Relaxed structures from a DFT study of one CO2 molecule on free-standing monolayer h-BN with a ten-atom hole (two fused rings) whose 8 rim atoms each carry one H; the relaxed defect's two sides differ

They can include metastable forms, forms that only their symmetry keeps from distorting, and reference structures, such as a clean host or a free molecule. Many lattices were held, and may come from another functional. Learned potentials proposed many of the starting structures, and made any amorphous part.

A sheet (43 B, 1 C, 8 H, 43 N and 2 O atoms), relaxed in r2SCAN+rVV10:
97
Lattice="14.9898 8.6544 0 -14.9898 8.6544 0 0 0 14" pbc="T T F"
H -0.898 1.893 5.515
B -1.911 2.53 5.584
H 12.897 8.473 5.584
B 11.838 9.031 5.623
N 11.841 10.463 5.6
H 0.622 3.013 5.703
N -4.388 3.969 5.713
N -1.888 3.955 5.654
N 0.62 4.019 5.746
B -3.137 4.686 5.71
B -0.632 4.687 5.72
N 10.616 8.299 5.705
B 9.357 9.015 5.739
N 9.352 10.457 5.726
B 10.589 11.187 5.678
B -5.636 4.689 5.793
B 1.868 4.688 5.848
N -5.631 6.128 5.839
N -3.133 6.125 5.772
N -0.636 6.129 5.783
N 9.357 6.128 5.826
B -4.381 6.847 5.825
B -1.883 6.848 5.8
B 0.617 6.847 5.842
B 8.111 6.848 5.826
B 10.609 6.845 5.781
N 8.112 8.292 5.795
B 6.862 9.012 5.835
N 6.86 10.453 5.846
B 8.104 11.178 5.8
N 8.109 12.618 5.831
N -3.177 14.752 5.826
H -2.304 15.253 5.802
N 3.122 3.961 5.934
B 4.371 4.688 5.926
B 6.866 4.685 5.91
N 1.87 6.131 5.861
N 4.367 6.128 5.892
N 6.864 6.127 5.868
B -6.879 6.848 5.917
B 3.117 6.85 5.889
B 5.615 6.849 5.875
N -6.878 8.29 5.946
N -4.381 8.288 5.87
N -1.882 8.288 5.858
N 0.617 8.288 5.891
N 3.117 8.29 5.909
N 5.615 8.291 5.869
B -5.63 9.009 5.914
B -3.132 9.008 5.88
B -0.632 9.007 5.902
B 1.867 9.009 5.93
B 4.365 9.012 5.907
N -3.131 10.449 5.915
N -5.629 10.451 5.927
N 4.364 10.452 5.943
B -6.877 11.175 5.945
B -4.381 11.171 5.917
B 5.612 11.174 5.919
N -6.877 12.617 5.913
N -4.382 12.611 5.904
B -5.628 13.338 5.879
B -3.133 13.334 5.905
B 6.861 13.339 5.922
B 3.143 2.538 6.044
N 5.617 3.964 5.953
N -8.123 6.125 5.965
B -8.127 9.01 6.006
N -0.632 10.448 5.962
N 1.866 10.449 5.992
N -8.124 10.455 5.995
B -9.37 11.177 6.012
B -1.882 11.166 5.952
B 0.618 11.167 6.022
B 3.116 11.173 6.007
N -1.877 12.61 5.979
N 5.617 12.613 5.967
H 2.105 1.944 6.1
B -9.37 6.845 6.062
N -9.37 8.29 6.078
N -10.624 10.461 6.091
N 0.612 12.609 6.112
N 3.118 12.61 6.085
B -0.633 13.304 6.082
B 4.37 13.333 6.065
H -0.637 14.498 6.145
N 4.383 14.769 6.13
B -10.624 9.007 6.161
B 1.871 13.337 6.175
N -11.822 8.258 6.297
N 1.92 14.75 6.309
B 3.136 15.489 6.255
H -12.697 8.751 6.376
H 1.054 15.258 6.394
O -14.827 8.569 7.476
C -0.595 0.651 7.976
O -1.348 1.384 8.485

A sheet (43 B, 1 C, 8 H, 43 N and 2 O atoms), relaxed in r2SCAN+rVV10:
97
Lattice="14.9898 8.6544 0 -14.9898 8.6544 0 0 0 14" pbc="T T F"
H 1.044 15.254 5.344
H -12.698 8.765 5.379
N 1.915 14.752 5.422
N -11.828 8.261 5.451
B 3.134 15.49 5.468
B -10.625 9.01 5.598
N 0.609 12.611 5.643
N 3.115 12.612 5.638
B 1.867 13.335 5.562
B 4.367 13.334 5.646
N 4.379 14.771 5.582
H 2.103 1.939 5.733
N -8.126 6.126 5.742
B -9.372 6.846 5.659
N -9.374 8.291 5.665
B -8.129 9.011 5.745
N -10.627 10.46 5.691
N 1.864 10.45 5.747
B 0.615 11.167 5.727
B 3.113 11.174 5.72
N 5.614 12.614 5.731
B -0.636 13.305 5.692
H -0.637 14.501 5.653
B 3.139 2.537 5.754
N 3.12 3.96 5.846
N 5.614 3.964 5.819
B 4.368 4.688 5.842
B 6.863 4.686 5.848
B -6.881 6.848 5.798
N -6.881 8.29 5.794
N 3.114 8.291 5.832
B -5.632 9.01 5.833
B -0.634 9.008 5.842
B 1.864 9.01 5.811
B 4.363 9.012 5.82
N -0.634 10.45 5.791
N -8.128 10.455 5.771
N -5.632 10.452 5.836
N -3.134 10.45 5.847
N 4.362 10.453 5.774
N 6.858 10.454 5.84
B -9.373 11.178 5.761
B -6.879 11.175 5.82
B -4.384 11.172 5.848
B -1.884 11.167 5.81
B 5.61 11.174 5.781
N -6.88 12.617 5.849
N -1.878 12.611 5.791
N 8.107 12.619 5.841
B 6.859 13.339 5.769
N -4.389 3.968 5.932
B -5.637 4.689 5.878
B 1.865 4.689 5.908
N -5.633 6.128 5.858
N -3.135 6.125 5.924
N -0.638 6.131 5.932
N 1.868 6.132 5.89
N 4.365 6.128 5.861
N 6.86 6.128 5.871
N 9.354 6.128 5.899
B -4.384 6.847 5.884
B -1.885 6.849 5.914
B 0.614 6.848 5.895
B 5.612 6.85 5.862
B 8.108 6.848 5.891
B 10.605 6.846 5.924
B 3.114 6.85 5.861
N -4.383 8.289 5.866
N -1.885 8.29 5.879
N 0.615 8.29 5.851
N 5.612 8.291 5.852
N 8.11 8.292 5.897
N 10.614 8.3 5.95
B -3.134 9.009 5.866
B 6.86 9.012 5.864
B 9.356 9.015 5.923
N 9.351 10.457 5.918
B 8.103 11.178 5.867
B 10.591 11.185 5.947
N -4.385 12.611 5.859
B -5.631 13.339 5.872
B -3.136 13.335 5.855
N -3.181 14.752 5.912
H -2.311 15.26 5.923
H -0.895 1.886 6.033
B -1.906 2.524 6.006
H 0.611 3.013 6.002
N -1.89 3.953 5.987
N 0.616 4.02 5.98
B -3.138 4.685 5.95
B -0.635 4.688 5.972
H 12.901 8.472 6.007
B 11.843 9.028 5.984
N 11.843 10.461 5.987
O 0.629 16.923 7.452
C 1.477 16.378 8.046
O 2.314 15.839 8.656

A sheet (43 B, 1 C, 8 H, 43 N and 2 O atoms), relaxed in r2SCAN+rVV10:
97
Lattice="14.9898 8.6544 0 -14.9898 8.6544 0 0 0 14" pbc="T T F"
O 13.325 9.556 5.524
C 14.235 9.058 6.058
O 0.162 17.21 6.584
H -12.69 8.758 7.626
H 1.06 15.265 7.628
B -11.848 6.84 7.748
N -11.816 8.263 7.704
N 1.925 14.755 7.705
B -10.617 9.012 7.836
B 1.876 13.343 7.839
H 2.112 1.949 7.894
N -10.6 6.12 7.866
B -9.363 6.85 7.933
N -9.363 8.295 7.917
N -10.617 10.466 7.907
N 0.617 12.615 7.91
N 3.124 12.616 7.919
B 4.376 13.338 7.933
H -0.632 14.505 7.901
B 3.149 2.543 7.95
N -8.116 6.13 8.029
B -8.12 9.015 7.995
N -8.118 10.46 8.012
N 1.872 10.455 8.014
B -9.364 11.182 7.991
B 0.623 11.172 7.994
B 3.122 11.179 7.997
N 5.623 12.618 8.029
B -0.628 13.31 7.955
N 3.129 3.966 8.058
N 5.623 3.969 8.052
B -8.122 4.689 8.073
B 1.874 4.693 8.141
B 4.377 4.693 8.072
B 6.872 4.69 8.102
N 1.876 6.136 8.132
N 4.373 6.133 8.106
N 6.869 6.133 8.144
B -6.872 6.853 8.081
B 3.123 6.855 8.107
B 5.621 6.854 8.129
N -6.871 8.295 8.058
N -4.375 8.293 8.137
N -1.876 8.293 8.148
N 0.623 8.293 8.11
N 3.123 8.296 8.089
N 5.62 8.296 8.134
B -5.624 9.014 8.095
B -3.126 9.013 8.133
B -0.626 9.012 8.106
B 1.872 9.014 8.071
B 4.371 9.017 8.094
N -5.623 10.456 8.09
N -3.125 10.454 8.11
N -0.626 10.454 8.056
N 4.37 10.458 8.057
B -6.871 11.18 8.07
B -4.375 11.176 8.11
B -1.876 11.171 8.076
B 5.619 11.179 8.08
N -6.871 12.622 8.107
N -4.376 12.616 8.133
N -1.871 12.616 8.063
B -3.127 13.339 8.146
N -6.875 3.969 8.167
N 0.625 4.023 8.234
B -5.63 4.694 8.205
N -5.625 6.133 8.159
N -3.127 6.13 8.225
N -0.63 6.134 8.209
N 9.363 6.133 8.209
B -4.376 6.852 8.175
B -1.877 6.853 8.197
B 0.623 6.852 8.153
B 8.117 6.853 8.195
N 8.117 8.297 8.223
B 6.868 9.017 8.172
N 6.866 10.459 8.157
B 8.109 11.183 8.204
B -5.622 13.343 8.152
N -3.171 14.756 8.243
B -4.396 2.537 8.334
H 0.628 3.017 8.268
N -4.382 3.974 8.287
N -1.882 3.959 8.335
B -3.131 4.691 8.285
B -0.626 4.692 8.265
B 10.614 6.85 8.27
N 10.62 8.304 8.338
B 9.362 9.02 8.285
N 9.357 10.462 8.287
H -2.299 15.256 8.282
N -3.144 1.815 8.421
B -1.905 2.534 8.415
B 11.842 9.037 8.418
H -0.892 1.896 8.468
H 12.901 8.478 8.476
